Relaxed structures: Cmcm ZrSi2(010) on P-3m1 ZrSe2(0001)

11 cells of ZrSi2(010) on 12 of ZrSe2(0001), with [10-3] along [11-20]; the film is strained by +3.3% and −2.3% in the plane and −0.1% along its normal. The learned potential PET-MAD placed the film on the substrate, for up to three pairs of terminations. DFT then relaxed up to 6 Å on each side of the interface, with the rest of the substrate held and the rest of the film rigid, and the same atoms of each slab alone.

The interface (96 Se, 88 Si and 92 Zr atoms), relaxed in r2SCAN+rVV10:
276
Lattice="-11.3877 0 0 3.7959 -13.1494 0 0 0 50.4" pbc="T T F"
Se -5.692 -12.054 6.927
Se -1.896 -12.054 6.927
Se 1.899 -12.054 6.927
Se -7.59 -8.767 6.927
Se -3.795 -8.767 6.927
Se 0.001 -8.767 6.927
Se -9.488 -5.479 6.927
Se -5.692 -5.479 6.927
Se -1.896 -5.479 6.927
Se -7.59 -2.192 6.927
Se -3.795 -2.192 6.927
Se 0.001 -2.192 6.927
Zr -5.699 -9.871 8.489
Zr -1.903 -9.871 8.489
Zr 1.893 -9.871 8.489
Zr -7.597 -6.583 8.489
Zr -3.801 -6.583 8.489
Zr -0.005 -6.583 8.489
Zr -9.495 -3.296 8.489
Zr -5.699 -3.296 8.489
Zr -1.903 -3.296 8.489
Zr -7.597 -0.009 8.489
Zr -3.801 -0.009 8.489
Zr -0.005 -0.009 8.489
Se -7.593 -10.957 10.046
Se -3.797 -10.957 10.046
Se -0.002 -10.957 10.046
Se -5.695 -7.669 10.046
Se -1.899 -7.669 10.046
Se 1.897 -7.669 10.046
Se -7.593 -4.382 10.046
Se -3.797 -4.382 10.046
Se -0.002 -4.382 10.046
Se -9.491 -1.095 10.046
Se -5.695 -1.095 10.046
Se -1.899 -1.095 10.046
Se -5.694 -12.054 13.065
Se -1.898 -12.054 13.065
Se 1.898 -12.054 13.065
Se -7.592 -8.766 13.065
Se -3.796 -8.766 13.065
Se 0 -8.766 13.065
Se -9.49 -5.479 13.065
Se -5.694 -5.479 13.065
Se -1.898 -5.479 13.065
Se -7.592 -2.192 13.065
Se -3.796 -2.192 13.065
Se 0 -2.192 13.065
Zr -5.694 -9.862 14.633
Zr -1.898 -9.862 14.633
Zr 1.898 -9.862 14.633
Zr -7.592 -6.575 14.633
Zr -3.796 -6.575 14.633
Zr 0 -6.575 14.633
Zr -9.49 -3.287 14.633
Zr -5.694 -3.287 14.633
Zr -1.898 -3.287 14.633
Zr -7.592 0 14.633
Zr -3.796 0 14.633
Zr 0 0 14.633
Se -7.592 -10.958 16.2
Se -3.796 -10.958 16.2
Se 0 -10.958 16.2
Se -5.694 -7.671 16.2
Se -1.898 -7.671 16.2
Se 1.898 -7.671 16.2
Se -7.592 -4.383 16.2
Se -3.796 -4.383 16.2
Se 0 -4.383 16.2
Se -9.49 -1.096 16.2
Se -5.694 -1.096 16.2
Se -1.898 -1.096 16.2
Se -5.694 -12.054 19.258
Se -1.898 -12.054 19.258
Se 1.898 -12.054 19.258
Se -7.592 -8.766 19.258
Se -3.796 -8.766 19.258
Se 0 -8.766 19.258
Se -9.49 -5.479 19.258
Se -5.694 -5.479 19.258
Se -1.898 -5.479 19.258
Se -7.592 -2.192 19.258
Se -3.796 -2.192 19.258
Se 0 -2.192 19.258
Zr -5.694 -9.862 20.825
Zr -1.898 -9.862 20.825
Zr 1.898 -9.862 20.825
Zr -7.592 -6.575 20.825
Zr -3.796 -6.575 20.825
Zr 0 -6.575 20.825
Zr -9.49 -3.287 20.825
Zr -5.694 -3.287 20.825
Zr -1.898 -3.287 20.825
Zr -7.592 0 20.825
Zr -3.796 0 20.825
Zr 0 0 20.825
Se -7.592 -10.958 22.393
Se -3.796 -10.958 22.393
Se 0 -10.958 22.393
Se -5.694 -7.671 22.393
Se -1.898 -7.671 22.393
Se 1.898 -7.671 22.393
Se -7.592 -4.383 22.393
Se -3.796 -4.383 22.393
Se 0 -4.383 22.393
Se -9.49 -1.096 22.393
Se -5.694 -1.096 22.393
Se -1.898 -1.096 22.393
Se 1.896 -12.111 25.32
Se -0.06 -8.712 25.336
Se -1.923 -12.062 25.356
Se -5.721 -11.995 25.398
Se -7.6 -8.778 25.372
Se -3.899 -8.719 25.407
Se -9.527 -5.49 25.36
Se -1.922 -5.498 25.402
Se -7.541 -2.294 25.431
Se -3.84 -2.293 25.412
Se 0.011 -2.204 25.383
Se -5.693 -5.491 25.467
Zr 1.822 -9.888 26.769
Zr -1.961 -9.802 26.841
Zr -7.619 -0.061 26.822
Zr -3.788 -0.077 26.836
Zr -7.644 -6.579 26.895
Zr -9.511 -3.337 26.93
Zr -0.001 -0.043 26.9
Zr -5.742 -9.815 27.023
Zr -3.776 -6.55 27.039
Zr -0.024 -6.531 26.96
Zr -1.906 -3.33 26.959
Zr -5.65 -3.384 27.118
Se -0.035 -10.981 28.416
Se -3.793 -10.99 28.485
Se 1.894 -7.815 28.541
Se -9.499 -1.092 28.5
Se -5.716 -1.041 28.515
Se -7.733 -10.973 28.582
Se -1.835 -7.723 28.623
Se -0.022 -4.348 28.63
Se -1.905 -1.093 28.605
Se -5.819 -7.61 28.669
Se -7.727 -4.467 28.657
Se -3.635 -4.443 28.724
Zr -7.431 -9.078 30.738
Zr -1.977 -3.148 30.747
Zr 2.881 -12.684 30.812
Zr 0.45 -7.848 30.921
Zr -3.027 -6.664 30.907
Zr -6.43 -5.548 30.858
Zr -9.867 -4.311 30.927
Zr -0.556 -11.467 31.041
Zr -5.405 -1.936 31.025
Zr -4.025 -10.318 31.088
Zr -8.857 -0.738 31.084
Si -6.271 -11.497 31.6
Si 1.683 -10.259 31.551
Si -1.787 -9.094 31.613
Si -8.671 -6.703 31.617
Si -0.763 -5.502 31.597
Si 0.27 -1.934 31.588
Si -3.168 -0.722 31.578
Si -2.806 -12.68 31.699
Si -5.208 -7.934 31.665
Si -4.23 -4.302 31.679
Si -7.638 -3.111 31.679
Si -7.992 -10.868 33.11
Si 0.974 -6.101 33.139
Si -1.451 -1.33 33.116
Si -4.556 -12.074 33.229
Si -0.039 -9.671 33.152
Si -3.49 -8.496 33.219
Si -6.952 -7.3 33.158
Si -2.479 -4.917 33.161
Si -5.939 -3.72 33.241
Si -9.394 -2.533 33.186
Si -4.863 -0.14 33.212
Zr 1.171 -12.072 33.991
Zr -2.284 -10.874 34.023
Zr -5.767 -9.684 34.01
Zr 2.2 -8.487 33.984
Zr -1.264 -7.283 34.008
Zr -4.719 -6.111 34.01
Zr -8.17 -4.929 34.01
Zr -0.25 -3.716 33.98
Zr -3.674 -2.519 34.007
Zr -7.134 -1.331 34.023
Zr -10.608 -0.126 33.993
Si -2.818 -12.678 36.129
Si 2.876 -12.679 36.14
Si -6.269 -11.483 36.129
Si -0.575 -11.483 36.14
Si -4.026 -10.288 36.14
Si 1.668 -10.287 36.129
Si -7.477 -9.092 36.14
Si -1.783 -9.092 36.129
Si -5.233 -7.897 36.129
Si 0.46 -7.897 36.14
Si -8.684 -6.701 36.129
Si -2.991 -6.702 36.14
Si -6.442 -5.506 36.14
Si -0.747 -5.506 36.129
Si -9.892 -4.311 36.14
Si -4.198 -4.31 36.129
Si -7.649 -3.115 36.129
Si -1.956 -3.115 36.14
Si -5.406 -1.92 36.14
Si 0.288 -1.92 36.129
Si -8.857 -0.725 36.14
Si -3.163 -0.724 36.129
Zr -4.546 -12.081 38.269
Zr -7.997 -10.885 38.269
Zr -0.06 -9.69 38.269
Zr -3.511 -8.495 38.269
Zr -6.962 -7.299 38.269
Zr 0.975 -6.104 38.269
Zr -2.475 -4.908 38.269
Zr -5.926 -3.713 38.269
Zr -9.377 -2.518 38.269
Zr -1.44 -1.322 38.269
Zr -4.891 -0.127 38.269
Si 1.147 -12.081 39.062
Si -2.304 -10.886 39.062
Si -5.754 -9.691 39.062
Si 2.183 -8.495 39.062
Si -1.268 -7.3 39.062
Si -4.719 -6.104 39.062
Si -8.17 -4.909 39.062
Si -0.233 -3.714 39.062
Si -3.684 -2.518 39.062
Si -7.135 -1.323 39.062
Si -10.586 -0.127 39.062
Si 2.872 -12.681 40.618
Si -0.579 -11.485 40.618
Si -4.03 -10.29 40.618
Si -7.481 -9.094 40.618
Si 0.456 -7.899 40.618
Si -2.995 -6.704 40.618
Si -6.445 -5.508 40.618
Si -9.896 -4.313 40.618
Si -1.959 -3.117 40.618
Si -5.41 -1.922 40.618
Si -8.861 -0.727 40.618
Zr -2.821 -12.681 41.354
Zr -6.271 -11.486 41.354
Zr 1.666 -10.29 41.354
Zr -1.785 -9.095 41.354
Zr -5.236 -7.899 41.354
Zr -8.687 -6.704 41.354
Zr -0.75 -5.509 41.354
Zr -4.201 -4.313 41.354
Zr -7.652 -3.118 41.354
Zr 0.285 -1.922 41.354
Zr -3.166 -0.727 41.354
Si -4.547 -12.066 43.526
Si 1.163 -12.089 43.517
Si -7.998 -10.871 43.526
Si -2.288 -10.893 43.517
Si -5.739 -9.698 43.517
Si -0.061 -9.675 43.526
Si -3.512 -8.48 43.526
Si 2.198 -8.502 43.517
Si -6.962 -7.285 43.526
Si -1.253 -7.307 43.517
Si -4.704 -6.112 43.517
Si 0.975 -6.089 43.526
Si -8.155 -4.916 43.517
Si -2.476 -4.894 43.526
Si -5.927 -3.698 43.526
Si -0.218 -3.721 43.517
Si -9.378 -2.503 43.526
Si -3.668 -2.525 43.517
Si -7.119 -1.33 43.517
Si -1.441 -1.308 43.526
Si -10.57 -0.135 43.517
Si -4.892 -0.112 43.526

The strained slab of Cmcm ZrSi2(010) alone (88 Si and 44 Zr atoms), relaxed in r2SCAN+rVV10:
132
Lattice="-11.3877 0 0 3.7959 -13.1494 0 0 0 25.6" pbc="T T F"
Si -2.822 -12.68 5.599
Si -8.667 -6.696 5.614
Si -4.246 -4.28 5.767
Si 0.321 -1.947 5.95
Zr -5.434 -1.889 6.439
Zr 2.896 -12.754 6.544
Zr -3.977 -10.377 6.497
Zr -7.521 -9.002 6.498
Zr -3.028 -6.59 6.53
Zr -6.477 -5.489 6.511
Zr -9.855 -4.353 6.455
Zr -1.985 -3.122 6.541
Zr -8.798 -0.727 6.523
Zr -0.667 -11.535 6.575
Zr 0.551 -7.829 6.576
Si 1.647 -10.3 7.003
Si -1.765 -9.058 6.992
Si -5.24 -7.879 7.149
Si -6.261 -11.49 7.151
Si -0.74 -5.47 7.243
Si -7.644 -3.114 7.222
Si -3.18 -0.752 7.237
Si -4.407 -12.122 8.526
Si -7.098 -7.249 8.519
Si 1.147 -6.126 8.547
Si -2.647 -4.849 8.544
Si -5.738 -3.744 8.491
Si -9.545 -2.482 8.5
Si -1.272 -1.373 8.535
Si -5.061 -0.096 8.54
Si -8.031 -10.878 8.626
Si -0.061 -9.682 8.624
Si -3.471 -8.492 8.62
Zr 1.127 -12.111 9.48
Zr -2.296 -10.839 9.519
Zr -5.751 -9.684 9.468
Zr 2.18 -8.531 9.519
Zr -1.246 -7.258 9.48
Zr -4.762 -6.159 9.517
Zr -8.128 -4.815 9.514
Zr -0.255 -3.786 9.518
Zr -3.658 -2.429 9.523
Zr -7.168 -1.408 9.515
Zr -10.54 -0.069 9.514
Si -2.818 -12.673 11.62
Si 2.875 -12.674 11.631
Si -6.269 -11.478 11.62
Si -0.576 -11.479 11.631
Si -4.026 -10.283 11.631
Si 1.668 -10.283 11.62
Si -7.477 -9.088 11.631
Si -1.783 -9.087 11.62
Si -5.234 -7.892 11.62
Si 0.46 -7.892 11.631
Si -8.685 -6.697 11.62
Si -2.991 -6.697 11.631
Si -6.442 -5.502 11.631
Si -0.748 -5.501 11.62
Si -9.893 -4.306 11.631
Si -4.199 -4.306 11.62
Si -7.649 -3.11 11.62
Si -1.956 -3.111 11.631
Si -5.407 -1.915 11.631
Si 0.288 -1.915 11.62
Si -8.857 -0.72 11.631
Si -3.163 -0.72 11.62
Zr -4.546 -12.076 13.761
Zr -7.997 -10.881 13.761
Zr -0.06 -9.685 13.761
Zr -3.511 -8.49 13.761
Zr -6.962 -7.295 13.761
Zr 0.975 -6.099 13.761
Zr -2.476 -4.904 13.761
Zr -5.927 -3.708 13.761
Zr -9.377 -2.513 13.761
Zr -1.441 -1.317 13.761
Zr -4.891 -0.122 13.761
Si 1.147 -12.077 14.553
Si -2.304 -10.881 14.553
Si -5.755 -9.686 14.553
Si 2.182 -8.49 14.553
Si -1.269 -7.295 14.553
Si -4.72 -6.1 14.553
Si -8.17 -4.904 14.553
Si -0.233 -3.709 14.553
Si -3.684 -2.513 14.553
Si -7.135 -1.318 14.553
Si -10.586 -0.123 14.553
Si 2.871 -12.676 16.11
Si -0.579 -11.48 16.11
Si -4.03 -10.285 16.11
Si -7.481 -9.09 16.11
Si 0.456 -7.894 16.11
Si -2.995 -6.699 16.11
Si -6.446 -5.504 16.11
Si -9.897 -4.308 16.11
Si -1.96 -3.113 16.11
Si -5.411 -1.917 16.11
Si -8.861 -0.722 16.11
Zr -2.821 -12.676 16.846
Zr -6.272 -11.481 16.846
Zr 1.665 -10.286 16.846
Zr -1.786 -9.09 16.846
Zr -5.237 -7.895 16.846
Zr -8.687 -6.699 16.846
Zr -0.75 -5.504 16.846
Zr -4.201 -4.309 16.846
Zr -7.652 -3.113 16.846
Zr 0.285 -1.918 16.846
Zr -3.166 -0.722 16.846
Si -4.547 -12.062 19.017
Si 1.162 -12.084 19.009
Si -7.998 -10.866 19.017
Si -2.288 -10.889 19.009
Si -5.739 -9.693 19.009
Si -0.061 -9.671 19.017
Si -3.512 -8.475 19.017
Si 2.198 -8.498 19.009
Si -6.963 -7.28 19.017
Si -1.253 -7.302 19.009
Si -4.704 -6.107 19.009
Si 0.974 -6.085 19.017
Si -8.155 -4.912 19.009
Si -2.477 -4.889 19.017
Si -5.928 -3.694 19.017
Si -0.218 -3.716 19.009
Si -9.378 -2.498 19.017
Si -3.669 -2.521 19.009
Si -7.12 -1.325 19.009
Si -1.442 -1.303 19.017
Si -10.57 -0.13 19.009
Si -4.892 -0.107 19.017

The interface (96 Se, 88 Si and 92 Zr atoms), relaxed in r2SCAN+rVV10:
276
Lattice="-11.3877 0 0 3.7959 -13.1494 0 0 0 50.4" pbc="T T F"
Se -5.692 -12.054 6.79
Se -1.896 -12.054 6.79
Se 1.899 -12.054 6.79
Se -7.59 -8.767 6.79
Se -3.795 -8.767 6.79
Se 0.001 -8.767 6.79
Se -9.488 -5.479 6.79
Se -5.692 -5.479 6.79
Se -1.896 -5.479 6.79
Se -7.59 -2.192 6.79
Se -3.795 -2.192 6.79
Se 0.001 -2.192 6.79
Zr -5.699 -9.871 8.352
Zr -1.903 -9.871 8.352
Zr 1.893 -9.871 8.352
Zr -7.597 -6.583 8.352
Zr -3.801 -6.583 8.352
Zr -0.005 -6.583 8.352
Zr -9.495 -3.296 8.352
Zr -5.699 -3.296 8.352
Zr -1.903 -3.296 8.352
Zr -7.597 -0.009 8.352
Zr -3.801 -0.009 8.352
Zr -0.005 -0.009 8.352
Se -7.593 -10.957 9.909
Se -3.797 -10.957 9.909
Se -0.002 -10.957 9.909
Se -5.695 -7.669 9.909
Se -1.899 -7.669 9.909
Se 1.897 -7.669 9.909
Se -7.593 -4.382 9.909
Se -3.797 -4.382 9.909
Se -0.002 -4.382 9.909
Se -9.491 -1.095 9.909
Se -5.695 -1.095 9.909
Se -1.899 -1.095 9.909
Se -5.694 -12.054 12.928
Se -1.898 -12.054 12.928
Se 1.898 -12.054 12.928
Se -7.592 -8.766 12.928
Se -3.796 -8.766 12.928
Se 0 -8.766 12.928
Se -9.49 -5.479 12.928
Se -5.694 -5.479 12.928
Se -1.898 -5.479 12.928
Se -7.592 -2.192 12.928
Se -3.796 -2.192 12.928
Se 0 -2.192 12.928
Zr -5.694 -9.862 14.496
Zr -1.898 -9.862 14.496
Zr 1.898 -9.862 14.496
Zr -7.592 -6.575 14.496
Zr -3.796 -6.575 14.496
Zr 0 -6.575 14.496
Zr -9.49 -3.287 14.496
Zr -5.694 -3.287 14.496
Zr -1.898 -3.287 14.496
Zr -7.592 0 14.496
Zr -3.796 0 14.496
Zr 0 0 14.496
Se -7.592 -10.958 16.063
Se -3.796 -10.958 16.063
Se 0 -10.958 16.063
Se -5.694 -7.671 16.063
Se -1.898 -7.671 16.063
Se 1.898 -7.671 16.063
Se -7.592 -4.383 16.063
Se -3.796 -4.383 16.063
Se 0 -4.383 16.063
Se -9.49 -1.096 16.063
Se -5.694 -1.096 16.063
Se -1.898 -1.096 16.063
Se -5.694 -12.054 19.121
Se -1.898 -12.054 19.121
Se 1.898 -12.054 19.121
Se -7.592 -8.766 19.121
Se -3.796 -8.766 19.121
Se 0 -8.766 19.121
Se -9.49 -5.479 19.121
Se -5.694 -5.479 19.121
Se -1.898 -5.479 19.121
Se -7.592 -2.192 19.121
Se -3.796 -2.192 19.121
Se 0 -2.192 19.121
Zr -5.694 -9.862 20.688
Zr -1.898 -9.862 20.688
Zr 1.898 -9.862 20.688
Zr -7.592 -6.575 20.688
Zr -3.796 -6.575 20.688
Zr 0 -6.575 20.688
Zr -9.49 -3.287 20.688
Zr -5.694 -3.287 20.688
Zr -1.898 -3.287 20.688
Zr -7.592 0 20.688
Zr -3.796 0 20.688
Zr 0 0 20.688
Se -7.592 -10.958 22.256
Se -3.796 -10.958 22.256
Se 0 -10.958 22.256
Se -5.694 -7.671 22.256
Se -1.898 -7.671 22.256
Se 1.898 -7.671 22.256
Se -7.592 -4.383 22.256
Se -3.796 -4.383 22.256
Se 0 -4.383 22.256
Se -9.49 -1.096 22.256
Se -5.694 -1.096 22.256
Se -1.898 -1.096 22.256
Se -1.96 -12.113 25.239
Se 1.98 -12.068 25.213
Se -3.848 -8.753 25.21
Se 0.028 -8.785 25.23
Se -1.91 -5.455 25.234
Se -3.764 -2.287 25.218
Se -5.699 -12.073 25.322
Se -7.592 -8.678 25.294
Se -9.407 -5.49 25.31
Se -5.732 -5.492 25.293
Se -7.605 -2.22 25.3
Se 0.036 -2.199 25.355
Zr -3.737 -0.064 26.636
Zr -1.935 -9.869 26.661
Zr 0.015 -6.541 26.705
Zr 1.968 -9.89 26.774
Zr -5.752 -9.818 26.802
Zr -3.807 -6.564 26.763
Zr -5.681 -3.305 26.805
Zr -7.64 -0.061 26.846
Zr 3.784 -13.146 26.883
Zr -9.46 -3.348 26.894
Zr -1.854 -3.298 26.854
Zr -7.532 -6.527 26.986
Se -0.032 -11.013 28.264
Se -3.783 -10.929 28.344
Se -1.873 -7.691 28.353
Se 1.832 -7.696 28.425
Se -3.765 -4.4 28.45
Se -5.573 -1.073 28.386
Se -7.609 -10.933 28.499
Se -5.565 -7.71 28.516
Se -0.011 -4.516 28.495
Se -9.522 -1.162 28.54
Se -1.987 -1.061 28.461
Se -7.517 -4.286 28.572
Si -0.063 -11.52 30.632
Si -3.515 -10.372 30.696
Si 0.992 -7.954 30.724
Si -2.458 -6.796 30.661
Si -4.921 -1.954 30.675
Si -8.347 -0.786 30.761
Si -1.407 -3.154 31.074
Si 3.401 -12.732 31.218
Si -6.968 -9.162 31.237
Si -5.94 -5.582 31.172
Si -9.382 -4.37 31.232
Zr -3.678 -4.37 31.346
Zr -2.292 -12.745 31.421
Zr -1.271 -9.144 31.413
Zr -4.717 -7.958 31.422
Zr -0.246 -5.554 31.431
Zr -2.65 -0.794 31.394
Zr -5.737 -11.534 31.524
Zr 2.171 -10.365 31.491
Zr -8.198 -6.786 31.539
Zr -7.131 -3.188 31.458
Zr -10.55 -1.949 31.523
Si -3.17 -2.576 33.543
Si -4.01 -12.158 33.582
Si 1.66 -12.144 33.574
Si -7.483 -10.948 33.616
Si -1.782 -10.946 33.554
Si -5.231 -9.748 33.585
Si 0.443 -9.738 33.573
Si -8.687 -8.57 33.597
Si -2.978 -8.57 33.558
Si -6.429 -7.375 33.604
Si -0.752 -7.382 33.554
Si -4.201 -6.167 33.551
Si 1.479 -6.16 33.597
Si -7.652 -4.957 33.597
Si -1.965 -4.975 33.553
Si -5.401 -3.778 33.564
Si 0.283 -3.793 33.584
Si -8.85 -2.583 33.603
Si -6.617 -1.359 33.559
Si -0.942 -1.371 33.586
Si -10.07 -0.18 33.599
Si -4.383 -0.18 33.556
Zr 3.39 -12.742 35.725
Zr -0.061 -11.546 35.725
Zr -3.512 -10.351 35.725
Zr -6.963 -9.156 35.725
Zr 0.974 -7.96 35.725
Zr -2.477 -6.765 35.725
Zr -5.928 -5.569 35.725
Zr -9.378 -4.374 35.725
Zr -1.442 -3.179 35.725
Zr -4.892 -1.983 35.725
Zr -8.343 -0.788 35.725
Si -2.305 -12.742 36.518
Si -5.756 -11.547 36.518
Si 2.181 -10.351 36.518
Si -1.27 -9.156 36.518
Si -4.72 -7.961 36.518
Si -8.171 -6.765 36.518
Si -0.234 -5.57 36.518
Si -3.685 -4.375 36.518
Si -7.136 -3.179 36.518
Si -10.587 -1.984 36.518
Si -2.65 -0.788 36.518
Si -4.029 -12.144 38.06
Si -7.48 -10.948 38.06
Si 0.457 -9.753 38.06
Si -2.994 -8.558 38.06
Si -6.445 -7.362 38.06
Si 1.492 -6.167 38.06
Si -1.959 -4.971 38.06
Si -5.41 -3.776 38.06
Si -8.86 -2.581 38.06
Si -0.924 -1.385 38.06
Si -4.374 -0.19 38.06
Zr 1.665 -12.143 38.852
Zr -1.786 -10.948 38.852
Zr -5.237 -9.752 38.852
Zr -8.688 -8.557 38.852
Zr -0.751 -7.362 38.852
Zr -4.202 -6.166 38.852
Zr -7.652 -4.971 38.852
Zr 0.285 -3.776 38.852
Zr -3.166 -2.58 38.852
Zr -6.617 -1.385 38.852
Zr -10.068 -0.189 38.852
Si -2.304 -12.74 40.99
Si 3.392 -12.741 41.007
Si -5.754 -11.544 40.99
Si -0.059 -11.546 41.007
Si -3.51 -10.35 41.007
Si 2.183 -10.349 40.99
Si -6.961 -9.155 41.007
Si -1.268 -9.154 40.99
Si -4.719 -7.958 40.99
Si 0.976 -7.959 41.007
Si -8.17 -6.763 40.99
Si -2.475 -6.764 41.007
Si -5.925 -5.569 41.007
Si -0.233 -5.567 40.99
Si -9.376 -4.373 41.007
Si -3.684 -4.372 40.99
Si -7.135 -3.177 40.99
Si -1.439 -3.178 41.007
Si -10.585 -1.981 40.99
Si -4.89 -1.982 41.007
Si -8.341 -0.787 41.007
Si -2.649 -0.786 40.99
Zr -4.032 -12.146 43.111
Zr -7.482 -10.951 43.111
Zr 0.455 -9.756 43.111
Zr -2.996 -8.56 43.111
Zr -6.447 -7.365 43.111
Zr 1.49 -6.169 43.111
Zr -1.961 -4.974 43.111
Zr -5.412 -3.779 43.111
Zr -8.863 -2.583 43.111
Zr -0.926 -1.388 43.111
Zr -4.377 -0.192 43.111
Si 1.663 -12.148 43.694
Si -1.788 -10.952 43.694
Si -5.239 -9.757 43.694
Si -8.69 -8.562 43.694
Si -0.753 -7.366 43.694
Si -4.204 -6.171 43.694
Si -7.654 -4.975 43.694
Si 0.282 -3.78 43.694
Si -3.168 -2.585 43.694
Si -6.619 -1.389 43.694
Si -10.07 -0.194 43.694

The strained slab of Cmcm ZrSi2(010) alone (88 Si and 44 Zr atoms), relaxed in r2SCAN+rVV10:
132
Lattice="-11.3877 0 0 3.7959 -13.1494 0 0 0 25.92" pbc="T T F"
Si 3.391 -12.747 6.588
Si -0.06 -11.552 6.588
Si -3.511 -10.357 6.588
Si -6.962 -9.161 6.588
Si 0.975 -7.966 6.588
Si -2.476 -6.77 6.588
Si -5.927 -5.575 6.588
Si -9.377 -4.38 6.588
Si -1.441 -3.184 6.588
Si -4.891 -1.989 6.588
Si -8.342 -0.794 6.588
Zr -2.303 -12.748 7.137
Zr -5.754 -11.552 7.137
Zr 2.183 -10.357 7.137
Zr -1.268 -9.161 7.137
Zr -4.719 -7.966 7.137
Zr -8.169 -6.771 7.137
Zr -0.232 -5.575 7.137
Zr -3.683 -4.38 7.137
Zr -7.134 -3.184 7.137
Zr -10.585 -1.989 7.137
Zr -2.648 -0.794 7.137
Si 1.665 -12.15 9.253
Si -4.028 -12.15 9.259
Si -7.479 -10.954 9.259
Si -1.786 -10.955 9.253
Si -5.236 -9.759 9.253
Si 0.458 -9.759 9.259
Si -8.687 -8.564 9.253
Si -2.993 -8.564 9.259
Si -6.444 -7.368 9.259
Si -0.75 -7.369 9.253
Si -4.201 -6.173 9.253
Si 1.493 -6.173 9.259
Si -7.652 -4.978 9.253
Si -1.958 -4.978 9.259
Si -5.409 -3.782 9.259
Si 0.285 -3.782 9.253
Si -8.86 -2.587 9.259
Si -3.166 -2.587 9.253
Si -6.617 -1.391 9.253
Si -0.923 -1.391 9.259
Si -10.068 -0.196 9.253
Si -4.373 -0.196 9.259
Zr 3.391 -12.747 11.397
Zr -0.06 -11.552 11.397
Zr -3.511 -10.356 11.397
Zr -6.962 -9.161 11.397
Zr 0.975 -7.965 11.397
Zr -2.476 -6.77 11.397
Zr -5.927 -5.575 11.397
Zr -9.377 -4.379 11.397
Zr -1.44 -3.184 11.397
Zr -4.891 -1.988 11.397
Zr -8.342 -0.793 11.397
Si -2.304 -12.748 12.189
Si -5.755 -11.552 12.189
Si 2.182 -10.357 12.189
Si -1.268 -9.161 12.189
Si -4.719 -7.966 12.189
Si -8.17 -6.771 12.189
Si -0.233 -5.575 12.189
Si -3.684 -4.38 12.189
Si -7.135 -3.184 12.189
Si -10.586 -1.989 12.189
Si -2.649 -0.794 12.189
Si -4.028 -12.149 13.732
Si -7.479 -10.954 13.732
Si 0.458 -9.758 13.732
Si -2.993 -8.563 13.732
Si -6.444 -7.367 13.732
Si 1.493 -6.172 13.732
Si -1.958 -4.977 13.732
Si -5.409 -3.781 13.732
Si -8.859 -2.586 13.732
Si -0.922 -1.391 13.732
Si -4.373 -0.195 13.732
Zr 1.666 -12.148 14.523
Zr -1.785 -10.953 14.523
Zr -5.236 -9.758 14.523
Zr -8.686 -8.562 14.523
Zr -0.75 -7.367 14.523
Zr -4.2 -6.171 14.523
Zr -7.651 -4.976 14.523
Zr 0.286 -3.781 14.523
Zr -3.165 -2.585 14.523
Zr -6.616 -1.39 14.523
Zr -10.067 -0.195 14.523
Si -2.303 -12.745 16.662
Si 3.393 -12.746 16.678
Si -0.058 -11.551 16.678
Si -5.753 -11.55 16.662
Si -3.509 -10.355 16.678
Si 2.184 -10.354 16.662
Si -6.96 -9.16 16.678
Si -1.267 -9.159 16.662
Si -4.718 -7.963 16.662
Si 0.977 -7.965 16.678
Si -8.169 -6.768 16.662
Si -2.474 -6.769 16.678
Si -5.924 -5.574 16.678
Si -0.232 -5.573 16.662
Si -9.375 -4.378 16.678
Si -3.683 -4.377 16.662
Si -7.134 -3.182 16.662
Si -1.438 -3.183 16.678
Si -10.584 -1.986 16.662
Si -4.889 -1.988 16.678
Si -8.34 -0.792 16.678
Si -2.648 -0.791 16.662
Zr -4.031 -12.152 18.782
Zr -7.481 -10.956 18.782
Zr 0.456 -9.761 18.782
Zr -2.995 -8.565 18.782
Zr -6.446 -7.37 18.782
Zr 1.491 -6.175 18.782
Zr -1.96 -4.979 18.782
Zr -5.411 -3.784 18.782
Zr -8.862 -2.588 18.782
Zr -0.925 -1.393 18.782
Zr -4.376 -0.198 18.782
Si 1.664 -12.153 19.366
Si -1.787 -10.958 19.366
Si -5.238 -9.762 19.366
Si -8.689 -8.567 19.366
Si -0.752 -7.371 19.366
Si -4.203 -6.176 19.366
Si -7.653 -4.981 19.366
Si 0.283 -3.785 19.366
Si -3.167 -2.59 19.366
Si -6.618 -1.394 19.366
Si -10.069 -0.199 19.366
